Relaxed structures from a DFT study of Ge on Ga's site next to O on N's site in GaN (P63mc)

They can include metastable forms and reference structures, such as a clean host or a free molecule. Learned potentials proposed many of the starting structures, and made any amorphous part.

A periodic cell (Ga77GeN77O, charge +2), relaxed in HSE06:
156
Lattice="11.1469 -2.7582 5.178 -1.5924 -8.2745 10.356 6.3697 -5.5163 -10.356" pbc="T T T"
N 7.952 -6.434 -8.409
Ga 6.37 -7.372 -7.755
N 6.372 -7.357 -5.812
N 9.556 -7.352 -5.818
N 12.753 -7.355 -5.816
N 4.788 -4.591 -5.834
Ga 6.371 -9.2 -5.179
Ga 4.78 -6.445 -5.174
Ga 7.963 -6.445 -5.173
Ga 11.148 -6.435 -5.18
N 6.367 -9.196 -3.216
N 9.555 -9.193 -3.228
N 12.743 -9.192 -3.227
N 15.934 -9.192 -3.231
N 4.777 -6.432 -3.229
N 7.961 -6.434 -3.228
N 11.148 -6.433 -3.23
N 3.187 -3.678 -3.228
N 6.37 -3.678 -3.232
Ga 4.776 -10.112 -2.628
Ga 7.969 -10.11 -2.596
Ga 11.146 -10.114 -2.592
Ga 14.319 -10.127 -2.587
Ga 9.555 -7.354 -2.592
Ga 12.722 -7.359 -2.587
Ga 15.826 -7.412 -2.563
Ga 6.369 -7.35 -2.594
Ga 4.777 -4.595 -2.588
Ga 7.961 -4.597 -2.586
N 6.312 -12.839 -0.604
N 4.776 -10.179 -0.604
N 7.963 -10.112 -0.639
N 11.148 -10.113 -0.639
N 14.335 -10.111 -0.638
N 3.193 -7.368 -0.638
N 6.362 -7.367 -0.638
N 9.554 -7.354 -0.64
N 12.744 -7.354 -0.64
N 4.776 -4.596 -0.638
N 7.958 -4.6 -0.635
N 11.146 -4.597 -0.634
N 3.178 -1.827 -0.638
Ge 4.777 -11.953 -0.084
Ga 14.329 -11.953 -0.004
Ga 7.983 -11.931 0
Ga 11.145 -11.95 -0.006
Ga 6.398 -9.185 0
Ga 9.565 -9.188 -0.003
Ga 12.739 -9.194 -0.002
Ga 4.777 -6.432 0
Ga 7.963 -6.437 -0.004
Ga 11.146 -6.437 -0.002
Ga 14.325 -6.431 0.005
Ga 3.184 -3.68 -0.003
Ga 6.368 -3.678 0
Ga 9.551 -3.682 -0.003
Ga 1.585 -0.95 0
O 4.777 -11.953 1.835
N 11.144 -11.95 1.948
N 7.954 -11.945 1.946
N 3.181 -9.205 1.947
N 6.372 -9.204 1.946
N 9.553 -9.195 1.949
N 7.963 -6.438 1.949
N 3.181 -3.68 1.95
N 9.551 -14.709 1.953
N 14.333 -11.953 1.961
N 12.74 -9.195 1.951
N 1.59 -6.44 1.95
N 4.776 -6.441 1.952
N 11.148 -6.438 1.95
N 6.367 -3.679 1.953
N 9.554 -3.677 1.962
Ga 6.467 -12.929 2.615
Ga 9.57 -12.874 2.589
Ga 12.734 -12.868 2.581
Ga 7.975 -10.105 2.601
Ga 11.149 -10.11 2.587
Ga 14.331 -10.107 2.584
Ga 4.777 -10 2.615
Ga 9.557 -7.355 2.587
Ga 12.74 -7.357 2.586
Ga 3.179 -7.339 2.592
Ga 6.375 -7.339 2.59
Ga 1.591 -4.601 2.59
Ga 4.776 -4.598 2.588
Ga 7.957 -4.599 2.584
Ga 11.146 -4.606 2.582
Ga 3.196 -1.854 2.59
Ga 6.367 -1.844 2.584
N 6.36 -12.866 4.522
N 9.551 -12.871 4.538
N 12.736 -12.87 4.539
N 1.592 -10.113 4.545
N 4.778 -10.124 4.522
N 7.963 -10.113 4.542
N 11.148 -10.113 4.54
N 3.187 -7.359 4.541
N 6.371 -7.356 4.538
N 9.554 -7.355 4.54
N 12.743 -7.358 4.539
N 1.594 -4.598 4.544
N 4.78 -4.596 4.54
N 7.969 -4.586 4.54
N 11.148 -4.6 4.54
N 14.388 -15.598 4.574
Ga 12.717 -14.69 5.179
Ga 4.778 -11.952 5.186
Ga 7.967 -11.946 5.184
Ga 11.137 -11.945 5.178
Ga 14.302 -11.943 5.179
Ga 3.177 -9.192 5.183
Ga 6.379 -9.19 5.184
Ga 9.558 -9.192 5.181
Ga 12.739 -9.196 5.174
Ga 11.149 -6.45 5.177
Ga 1.594 -6.436 5.176
Ga 4.778 -6.434 5.178
Ga 7.965 -6.437 5.176
Ga 3.187 -3.679 5.176
Ga 6.368 -3.68 5.178
Ga 9.561 -3.709 5.179
N 12.747 -14.703 7.124
N 7.958 -11.954 7.129
N 11.146 -11.954 7.13
N 3.187 -9.197 7.129
N 6.367 -9.196 7.129
N 9.553 -9.196 7.133
N 1.59 -6.438 7.139
N 4.777 -6.436 7.13
N 7.963 -6.437 7.129
N 11.146 -6.437 7.13
Ga 0.001 -7.356 7.728
Ga 9.551 -12.871 7.769
Ga 12.725 -12.864 7.78
Ga 1.597 -10.116 7.763
Ga 4.779 -10.114 7.77
Ga 7.96 -10.114 7.767
Ga 11.144 -10.113 7.768
Ga 3.19 -7.358 7.762
Ga 6.368 -7.356 7.766
Ga 9.553 -7.359 7.767
N 4.774 -10.113 9.721
N 7.959 -10.115 9.724
N 11.148 -10.114 9.724
N 3.169 -7.356 9.718
N 6.366 -7.355 9.722
N 9.553 -7.355 9.724
Ga 9.552 -9.196 10.34
Ga 11.142 -11.952 10.356
Ga 3.186 -9.196 10.356
Ga 6.366 -9.194 10.352
N 11.146 -11.951 12.319
N 6.37 -9.195 12.317
N 9.553 -9.195 12.313
Ga 7.959 -10.116 12.906

A periodic cell (Ga77GeN77O), relaxed in HSE06:
156
Lattice="11.1469 -2.7582 5.178 -1.5924 -8.2745 10.356 6.3697 -5.5163 -10.356" pbc="T T T"
N 7.946 -6.43 -8.404
Ga 6.355 -7.356 -7.777
N 6.359 -7.366 -5.826
N 9.561 -7.359 -5.818
N 12.736 -7.339 -5.796
N 4.793 -4.6 -5.81
Ga 6.361 -9.202 -5.181
Ga 9.547 -9.194 -5.17
Ga 7.96 -6.457 -5.207
Ga 4.778 -6.438 -5.176
Ga 11.141 -6.427 -5.168
N 7.964 -6.48 -3.269
N 6.364 -9.202 -3.227
N 9.556 -9.206 -3.223
N 12.738 -9.196 -3.229
N 15.914 -9.19 -3.234
N 4.779 -6.427 -3.219
N 11.147 -6.436 -3.216
N 3.197 -3.677 -3.219
N 6.404 -3.697 -3.197
Ga 8.03 -4.638 -2.701
Ga 4.773 -10.118 -2.594
Ga 7.963 -10.116 -2.59
Ga 11.15 -10.123 -2.591
Ga 14.327 -10.115 -2.591
Ga 6.37 -7.359 -2.606
Ga 9.562 -7.367 -2.576
Ga 12.745 -7.357 -2.59
Ga 15.926 -7.354 -2.588
Ga 4.787 -4.591 -2.566
O 8.647 -4.996 -0.968
N 6.358 -12.864 -0.637
N 4.78 -10.103 -0.641
N 7.958 -10.114 -0.637
N 11.173 -10.149 -0.639
N 14.339 -10.124 -0.637
N 9.613 -7.452 -0.628
N 12.766 -7.368 -0.637
N 3.199 -7.339 -0.634
N 6.385 -7.328 -0.65
N 11.259 -4.599 -0.629
N 4.742 -4.546 -0.602
N 3.157 -1.825 -0.629
Ga 11.154 -11.976 0
Ga 14.328 -11.964 -0.002
Ga 4.769 -11.944 -0.004
Ga 7.949 -11.947 0
Ga 3.191 -9.181 -0.001
Ga 6.373 -9.183 -0.009
Ga 9.582 -9.25 0.005
Ga 12.748 -9.204 -0.002
Ga 8.027 -6.508 -0.026
Ga 4.788 -6.406 0.005
Ga 11.169 -6.448 -0.017
Ga 14.347 -6.438 0.003
Ga 3.146 -3.656 0.014
Ge 6.439 -3.713 0.02
Ga 1.567 -0.909 -0.003
N 4.774 -11.945 1.95
N 6.369 -9.179 1.944
N 7.964 -6.417 1.918
N 11.152 -6.436 1.942
N 9.538 -3.689 1.918
N 9.53 -14.689 1.96
N 11.149 -11.953 1.953
N 14.331 -11.951 1.952
N 7.953 -11.942 1.954
N 3.193 -9.188 1.951
N 9.559 -9.199 1.957
N 12.743 -9.194 1.953
N 1.593 -6.432 1.953
N 4.774 -6.421 1.956
N 3.152 -3.668 1.961
N 6.29 -3.631 2
Ga 6.364 -12.866 2.586
Ga 9.549 -12.857 2.587
Ga 12.741 -12.871 2.589
Ga 4.782 -10.107 2.587
Ga 7.96 -10.101 2.582
Ga 11.153 -10.114 2.591
Ga 14.335 -10.11 2.59
Ga 3.185 -7.351 2.589
Ga 9.558 -7.35 2.574
Ga 12.743 -7.354 2.586
Ga 6.369 -7.341 2.578
Ga 1.572 -4.594 2.591
Ga 4.732 -4.587 2.61
Ga 7.925 -4.576 2.558
Ga 11.143 -4.6 2.576
Ga 3.171 -1.831 2.59
Ga 6.34 -1.804 2.612
N 14.327 -15.627 4.531
N 6.379 -12.875 4.542
N 9.567 -12.868 4.535
N 12.749 -12.864 4.541
N 1.635 -10.118 4.544
N 4.794 -10.118 4.544
N 7.966 -10.101 4.531
N 11.154 -10.11 4.543
N 3.188 -7.357 4.544
N 6.369 -7.352 4.533
N 9.543 -7.35 4.528
N 12.72 -7.35 4.538
N 1.586 -4.596 4.543
N 7.948 -4.59 4.519
N 11.129 -4.592 4.531
N 4.764 -4.6 4.557
Ga 7.982 -11.941 5.148
Ga 12.741 -14.702 5.181
Ga 4.789 -11.956 5.183
Ga 11.155 -11.949 5.179
Ga 3.208 -9.195 5.185
Ga 6.376 -9.191 5.177
Ga 9.559 -9.188 5.169
Ga 12.743 -9.186 5.178
Ga 1.596 -6.433 5.178
Ga 4.777 -6.438 5.181
Ga 7.955 -6.428 5.167
Ga 11.13 -6.431 5.168
Ga 6.36 -3.671 5.171
Ga 9.538 -3.674 5.167
N 12.745 -14.707 7.133
N 11.162 -11.952 7.128
N 8.002 -11.937 7.086
N 3.193 -9.204 7.14
N 6.365 -9.202 7.135
N 9.557 -9.192 7.125
N 1.591 -6.44 7.131
N 4.778 -6.447 7.133
N 7.955 -6.437 7.123
N 11.132 -6.434 7.123
Ga 7.966 -10.117 7.748
Ga 9.571 -12.873 7.778
Ga 12.751 -12.869 7.769
Ga 1.593 -10.113 7.776
Ga 4.779 -10.124 7.791
Ga 11.15 -10.115 7.763
Ga -0.004 -7.354 7.766
Ga 3.183 -7.359 7.771
Ga 6.369 -7.363 7.768
Ga 9.546 -7.356 7.761
N 7.95 -10.146 9.706
N 11.155 -10.111 9.718
N 6.374 -7.385 9.721
N 9.548 -7.369 9.715
N 3.171 -7.343 9.722
N 4.716 -10.105 9.754
Ga 8.054 -11.977 10.33
Ga 9.552 -9.207 10.347
Ga 11.207 -11.948 10.364
Ga 3.145 -9.175 10.37
Ga 6.355 -9.224 10.361
N 11.152 -11.949 12.316
N 6.357 -9.197 12.312
N 9.545 -9.201 12.301
Ga 7.951 -10.12 12.933

A periodic cell (Ga77GeN77O, charge +2), relaxed in DD-r2SCAN (18.4% exact exchange):
156
Lattice="11.0986 -2.7462 5.1569 -1.5855 -8.2385 10.3138 6.342 -5.4924 -10.3138" pbc="T T T"
N 7.917 -6.404 -8.375
Ga 6.342 -7.34 -7.722
N 6.344 -7.324 -5.787
N 9.514 -7.319 -5.794
N 12.697 -7.322 -5.791
N 4.768 -4.57 -5.81
Ga 6.343 -9.159 -5.156
Ga 4.759 -6.415 -5.152
Ga 7.928 -6.416 -5.151
Ga 11.099 -6.406 -5.158
N 6.339 -9.155 -3.202
N 9.514 -9.152 -3.214
N 12.688 -9.151 -3.213
N 15.865 -9.151 -3.217
N 4.757 -6.403 -3.215
N 7.927 -6.405 -3.214
N 11.1 -6.405 -3.216
N 3.173 -3.662 -3.214
N 6.342 -3.661 -3.217
Ga 4.755 -10.066 -2.615
Ga 7.935 -10.065 -2.585
Ga 11.098 -10.069 -2.58
Ga 14.258 -10.082 -2.575
Ga 15.76 -7.378 -2.552
Ga 6.342 -7.317 -2.582
Ga 9.513 -7.321 -2.58
Ga 12.667 -7.326 -2.576
Ga 4.756 -4.575 -2.576
Ga 7.927 -4.576 -2.574
N 6.285 -12.783 -0.6
N 4.755 -10.134 -0.6
N 7.928 -10.068 -0.636
N 11.099 -10.068 -0.636
N 14.273 -10.066 -0.635
N 3.179 -7.335 -0.635
N 6.334 -7.334 -0.635
N 9.512 -7.322 -0.637
N 12.688 -7.322 -0.637
N 4.755 -4.576 -0.634
N 7.923 -4.579 -0.632
N 11.097 -4.576 -0.63
N 3.164 -1.819 -0.634
Ge 4.755 -11.9 -0.081
Ga 7.949 -11.879 0.001
Ga 11.096 -11.897 -0.005
Ga 14.266 -11.899 -0.002
Ga 12.683 -9.154 -0.001
Ga 6.37 -9.144 0.001
Ga 9.523 -9.147 -0.002
Ga 4.756 -6.403 0.001
Ga 7.928 -6.408 -0.003
Ga 11.098 -6.408 -0.001
Ga 14.263 -6.403 0.006
Ga 3.17 -3.663 -0.002
Ga 6.34 -3.662 0.001
Ga 9.509 -3.665 -0.002
Ga 1.579 -0.945 0.001
O 4.756 -11.9 1.83
N 9.509 -14.644 1.946
N 7.917 -11.893 1.938
N 11.095 -11.898 1.941
N 3.168 -9.165 1.94
N 6.343 -9.165 1.938
N 9.511 -9.154 1.942
N 12.684 -9.155 1.943
N 1.583 -6.411 1.943
N 4.755 -6.412 1.944
N 7.928 -6.41 1.942
N 11.099 -6.409 1.943
N 3.167 -3.663 1.942
N 6.339 -3.662 1.945
N 14.27 -11.9 1.953
N 9.512 -3.66 1.955
Ga 6.436 -12.87 2.605
Ga 9.527 -12.817 2.58
Ga 12.678 -12.811 2.572
Ga 7.941 -10.061 2.591
Ga 11.1 -10.065 2.578
Ga 14.269 -10.062 2.574
Ga 4.756 -9.959 2.605
Ga 3.165 -7.307 2.582
Ga 6.346 -7.307 2.581
Ga 9.515 -7.323 2.578
Ga 12.684 -7.324 2.576
Ga 1.584 -4.58 2.58
Ga 4.755 -4.577 2.578
Ga 7.922 -4.579 2.574
Ga 11.098 -4.585 2.573
Ga 3.181 -1.844 2.581
Ga 6.338 -1.835 2.575
N 6.332 -12.809 4.504
N 9.508 -12.814 4.52
N 12.681 -12.813 4.521
N 1.585 -10.068 4.527
N 4.758 -10.08 4.505
N 7.928 -10.068 4.525
N 11.099 -10.068 4.522
N 3.173 -7.326 4.523
N 6.343 -7.323 4.521
N 9.513 -7.322 4.522
N 12.687 -7.325 4.521
N 1.586 -4.578 4.527
N 4.759 -4.575 4.522
N 7.934 -4.565 4.522
N 11.099 -4.58 4.522
N 14.325 -15.529 4.557
Ga 12.661 -14.626 5.158
Ga 4.757 -11.899 5.167
Ga 7.932 -11.893 5.164
Ga 11.088 -11.892 5.158
Ga 14.24 -11.89 5.159
Ga 3.164 -9.151 5.163
Ga 9.516 -9.151 5.161
Ga 12.684 -9.155 5.155
Ga 6.351 -9.149 5.164
Ga 1.587 -6.408 5.156
Ga 4.757 -6.405 5.158
Ga 7.93 -6.409 5.156
Ga 11.1 -6.421 5.157
Ga 3.173 -3.662 5.156
Ga 6.339 -3.663 5.158
Ga 9.519 -3.692 5.159
N 12.692 -14.639 7.096
N 7.923 -11.901 7.101
N 11.097 -11.901 7.102
N 3.174 -9.156 7.1
N 6.339 -9.155 7.101
N 9.511 -9.155 7.105
N 1.583 -6.409 7.111
N 4.756 -6.407 7.102
N 7.929 -6.408 7.1
N 11.098 -6.408 7.102
Ga 9.509 -12.814 7.738
Ga 12.669 -12.808 7.749
Ga 1.59 -10.071 7.732
Ga 4.758 -10.069 7.74
Ga 7.925 -10.07 7.737
Ga 11.095 -10.069 7.738
Ga 0.002 -7.324 7.699
Ga 3.176 -7.325 7.731
Ga 6.34 -7.323 7.736
Ga 9.511 -7.326 7.737
N 4.753 -10.068 9.683
N 7.924 -10.071 9.685
N 11.099 -10.07 9.686
N 3.156 -7.324 9.679
N 6.338 -7.323 9.683
N 9.512 -7.322 9.686
Ga 11.093 -11.9 10.315
Ga 3.172 -9.155 10.315
Ga 6.339 -9.153 10.312
Ga 9.511 -9.155 10.3
N 11.098 -11.898 12.269
N 6.342 -9.154 12.268
N 9.512 -9.154 12.265
Ga 7.924 -10.071 12.855

A periodic cell (Ga77GeN77O), relaxed in DD-r2SCAN (18.4% exact exchange):
156
Lattice="11.0986 -2.7462 5.1569 -1.5855 -8.2385 10.3138 6.342 -5.4924 -10.3138" pbc="T T T"
N 7.911 -6.402 -8.368
Ga 6.327 -7.324 -7.743
N 6.331 -7.334 -5.8
N 9.519 -7.327 -5.793
N 12.68 -7.307 -5.771
N 4.772 -4.581 -5.784
Ga 6.333 -9.163 -5.158
Ga 4.757 -6.411 -5.153
Ga 7.925 -6.429 -5.184
Ga 9.505 -9.154 -5.147
Ga 11.092 -6.4 -5.144
N 7.93 -6.453 -3.255
N 6.336 -9.162 -3.213
N 9.515 -9.166 -3.208
N 12.682 -9.157 -3.214
N 15.844 -9.151 -3.219
N 4.758 -6.4 -3.204
N 11.099 -6.408 -3.201
N 3.183 -3.661 -3.204
N 6.377 -3.682 -3.182
Ga 7.997 -4.619 -2.688
Ga 4.752 -10.075 -2.581
Ga 7.928 -10.073 -2.577
Ga 11.101 -10.08 -2.578
Ga 14.265 -10.071 -2.579
Ga 6.342 -7.327 -2.594
Ga 9.521 -7.336 -2.563
Ga 12.69 -7.326 -2.578
Ga 15.857 -7.322 -2.575
Ga 4.767 -4.571 -2.553
O 8.619 -4.98 -0.969
N 6.329 -12.808 -0.633
N 4.76 -10.059 -0.637
N 7.924 -10.071 -0.632
N 11.125 -10.107 -0.635
N 14.277 -10.081 -0.633
N 9.573 -7.422 -0.624
N 3.185 -7.307 -0.63
N 6.358 -7.295 -0.646
N 12.711 -7.337 -0.633
N 11.213 -4.579 -0.624
N 4.721 -4.525 -0.597
N 3.142 -1.817 -0.625
Ga 4.748 -11.892 -0.002
Ga 7.914 -11.896 0.002
Ga 11.105 -11.925 0.002
Ga 14.266 -11.913 0
Ga 9.54 -9.211 0.007
Ga 12.692 -9.165 0
Ga 3.177 -9.141 0.001
Ga 6.345 -9.142 -0.007
Ga 7.993 -6.478 -0.026
Ga 4.767 -6.378 0.007
Ga 11.121 -6.421 -0.016
Ga 14.285 -6.411 0.006
Ge 6.409 -3.698 0.026
Ga 3.132 -3.639 0.016
Ga 1.56 -0.905 -0.001
N 4.753 -11.894 1.944
N 7.918 -11.89 1.947
N 11.1 -11.902 1.946
N 14.269 -11.899 1.945
N 12.688 -9.155 1.946
N 3.179 -9.148 1.945
N 6.341 -9.139 1.937
N 1.586 -6.404 1.947
N 4.753 -6.393 1.949
N 7.929 -6.388 1.91
N 11.104 -6.409 1.936
N 9.495 -3.674 1.91
N 9.488 -14.625 1.955
N 9.518 -9.16 1.951
N 3.137 -3.652 1.955
N 6.26 -3.614 1.995
Ga 7.889 -4.556 2.55
Ga 6.336 -12.811 2.578
Ga 9.507 -12.801 2.579
Ga 12.685 -12.816 2.58
Ga 4.762 -10.063 2.579
Ga 7.925 -10.058 2.573
Ga 11.105 -10.071 2.583
Ga 14.273 -10.067 2.582
Ga 3.172 -7.32 2.581
Ga 6.342 -7.308 2.568
Ga 9.516 -7.318 2.564
Ga 12.688 -7.322 2.577
Ga 1.564 -4.575 2.583
Ga 4.71 -4.567 2.602
Ga 11.094 -4.58 2.567
Ga 3.157 -1.823 2.582
Ga 6.312 -1.795 2.604
N 14.264 -15.559 4.514
N 6.351 -12.82 4.526
N 9.525 -12.813 4.518
N 12.694 -12.808 4.524
N 1.629 -10.074 4.527
N 4.773 -10.075 4.528
N 7.931 -10.058 4.514
N 11.105 -10.067 4.526
N 3.174 -7.325 4.527
N 6.341 -7.321 4.515
N 9.501 -7.318 4.51
N 12.665 -7.318 4.522
N 1.579 -4.576 4.526
N 4.743 -4.58 4.54
N 7.913 -4.57 4.502
N 11.08 -4.572 4.513
Ga 7.947 -11.89 5.129
Ga 7.921 -6.4 5.148
Ga 11.081 -6.404 5.149
Ga 9.496 -3.658 5.148
Ga 12.686 -14.638 5.162
Ga 4.769 -11.904 5.164
Ga 11.107 -11.898 5.16
Ga 3.195 -9.156 5.166
Ga 6.348 -9.151 5.158
Ga 9.517 -9.149 5.15
Ga 12.688 -9.146 5.159
Ga 1.588 -6.405 5.159
Ga 4.756 -6.41 5.162
Ga 6.331 -3.655 5.153
N 12.689 -14.644 7.106
N 7.968 -11.885 7.058
N 11.114 -11.9 7.101
N 3.179 -9.165 7.113
N 6.337 -9.163 7.108
N 9.516 -9.152 7.097
N 1.584 -6.413 7.103
N 4.757 -6.42 7.105
N 7.92 -6.409 7.096
N 11.083 -6.407 7.095
Ga 9.53 -12.817 7.749
Ga 12.696 -12.813 7.74
Ga 1.585 -10.069 7.747
Ga 7.931 -10.073 7.718
Ga 11.102 -10.072 7.734
Ga -0.004 -7.322 7.737
Ga 3.169 -7.328 7.741
Ga 6.341 -7.332 7.738
Ga 9.504 -7.324 7.731
Ga 4.758 -10.081 7.762
N 4.694 -10.063 9.717
N 7.915 -10.105 9.667
N 11.106 -10.067 9.68
N 6.346 -7.355 9.683
N 3.157 -7.312 9.684
N 9.506 -7.338 9.677
Ga 8.018 -11.928 10.288
Ga 11.16 -11.896 10.324
Ga 6.327 -9.186 10.321
Ga 9.509 -9.169 10.307
Ga 3.13 -9.135 10.33
N 11.103 -11.898 12.268
N 6.329 -9.158 12.263
N 9.503 -9.162 12.252
Ga 7.916 -10.077 12.882

A periodic cell (Ga77GeN77O, charge +2), relaxed in r2SCAN:
156
Lattice="11.1433 -2.7573 5.1844 -1.5919 -8.2718 10.3687 6.3676 -5.5145 -10.3687" pbc="T T T"
N 7.949 -6.432 -8.42
Ga 6.367 -7.369 -7.762
N 6.37 -7.354 -5.819
N 12.748 -7.352 -5.823
N 9.553 -7.349 -5.825
N 4.786 -4.589 -5.84
Ga 6.369 -9.196 -5.183
Ga 4.778 -6.442 -5.178
Ga 7.96 -6.442 -5.177
Ga 11.144 -6.432 -5.184
N 6.365 -9.192 -3.221
N 9.552 -9.189 -3.232
N 12.739 -9.188 -3.231
N 15.929 -9.189 -3.235
N 4.776 -6.429 -3.233
N 7.959 -6.431 -3.232
N 11.144 -6.431 -3.233
N 3.185 -3.676 -3.232
N 6.367 -3.676 -3.236
Ga 4.774 -10.107 -2.63
Ga 7.966 -10.106 -2.597
Ga 11.142 -10.109 -2.593
Ga 14.315 -10.123 -2.588
Ga 9.551 -7.351 -2.593
Ga 12.718 -7.356 -2.588
Ga 15.822 -7.408 -2.564
Ga 6.367 -7.346 -2.595
Ga 4.776 -4.593 -2.589
Ga 7.958 -4.594 -2.588
N 6.313 -12.836 -0.606
N 4.774 -10.171 -0.606
N 7.961 -10.108 -0.64
N 11.144 -10.109 -0.64
N 14.33 -10.107 -0.638
N 3.192 -7.364 -0.639
N 6.359 -7.363 -0.64
N 9.55 -7.351 -0.641
N 12.739 -7.351 -0.64
N 4.774 -4.594 -0.639
N 7.955 -4.597 -0.637
N 11.142 -4.595 -0.635
N 3.177 -1.826 -0.639
Ge 4.775 -11.948 -0.083
Ga 7.981 -11.927 0.002
Ga 11.141 -11.945 -0.004
Ga 14.323 -11.948 -0.002
Ga 6.396 -9.18 0.002
Ga 9.562 -9.184 -0.001
Ga 12.734 -9.191 0.001
Ga 4.775 -6.429 0.002
Ga 7.96 -6.434 -0.002
Ga 11.142 -6.434 0
Ga 14.319 -6.428 0.007
Ga 3.183 -3.678 -0.001
Ga 6.365 -3.676 0.002
Ga 9.547 -3.68 -0.002
Ga 1.585 -0.95 0.003
O 4.775 -11.948 1.844
N 7.951 -11.94 1.948
N 3.18 -9.201 1.949
N 6.369 -9.2 1.948
N 9.548 -14.704 1.955
N 11.14 -11.946 1.95
N 14.327 -11.948 1.962
N 9.549 -9.191 1.952
N 12.735 -9.192 1.953
N 1.59 -6.437 1.952
N 4.774 -6.437 1.954
N 7.96 -6.435 1.952
N 11.144 -6.435 1.953
N 3.18 -3.677 1.952
N 6.365 -3.677 1.955
N 9.55 -3.675 1.963
Ga 6.463 -12.923 2.621
Ga 9.566 -12.87 2.595
Ga 12.729 -12.863 2.587
Ga 7.973 -10.101 2.606
Ga 11.144 -10.106 2.593
Ga 14.326 -10.103 2.589
Ga 4.775 -9.998 2.621
Ga 9.554 -7.352 2.593
Ga 12.736 -7.354 2.591
Ga 3.178 -7.336 2.597
Ga 6.372 -7.336 2.596
Ga 1.59 -4.598 2.595
Ga 4.774 -4.595 2.593
Ga 7.954 -4.597 2.589
Ga 11.142 -4.604 2.588
Ga 3.194 -1.852 2.596
Ga 6.364 -1.843 2.59
N 6.358 -12.861 4.529
N 9.547 -12.866 4.543
N 12.731 -12.865 4.544
N 4.777 -10.119 4.529
N 7.96 -10.109 4.548
N 11.144 -10.108 4.545
N 3.186 -7.355 4.547
N 6.368 -7.352 4.544
N 9.551 -7.352 4.545
N 12.739 -7.355 4.544
N 1.593 -4.596 4.55
N 4.778 -4.594 4.545
N 7.966 -4.584 4.546
N 11.144 -4.599 4.545
N 14.38 -15.594 4.578
N 1.591 -10.109 4.55
Ga 12.712 -14.684 5.187
Ga 4.776 -11.947 5.194
Ga 7.964 -11.941 5.193
Ga 11.133 -11.94 5.187
Ga 14.297 -11.938 5.187
Ga 3.176 -9.188 5.192
Ga 6.377 -9.186 5.192
Ga 9.555 -9.188 5.19
Ga 12.735 -9.192 5.183
Ga 1.593 -6.434 5.184
Ga 4.777 -6.431 5.187
Ga 7.962 -6.434 5.185
Ga 11.145 -6.448 5.185
Ga 3.186 -3.677 5.185
Ga 6.365 -3.678 5.187
Ga 9.558 -3.708 5.188
N 12.742 -14.698 7.133
N 7.956 -11.949 7.137
N 11.142 -11.949 7.139
N 3.186 -9.193 7.137
N 6.365 -9.192 7.137
N 9.55 -9.192 7.142
N 1.59 -6.435 7.148
N 4.775 -6.433 7.139
N 7.96 -6.434 7.137
N 11.142 -6.434 7.139
Ga 0.001 -7.353 7.739
Ga 9.547 -12.866 7.78
Ga 12.72 -12.859 7.791
Ga 1.596 -10.112 7.774
Ga 4.777 -10.11 7.781
Ga 7.957 -10.11 7.779
Ga 11.14 -10.109 7.779
Ga 3.189 -7.354 7.774
Ga 6.366 -7.353 7.778
Ga 9.55 -7.355 7.779
N 4.772 -10.109 9.733
N 7.956 -10.111 9.735
N 11.144 -10.11 9.736
N 3.169 -7.353 9.73
N 6.364 -7.352 9.733
N 9.55 -7.351 9.736
Ga 11.137 -11.948 10.37
Ga 3.185 -9.192 10.371
Ga 6.364 -9.191 10.367
Ga 9.549 -9.192 10.354
N 11.143 -11.946 12.333
N 6.367 -9.191 12.332
N 9.55 -9.191 12.327
Ga 7.956 -10.112 12.923
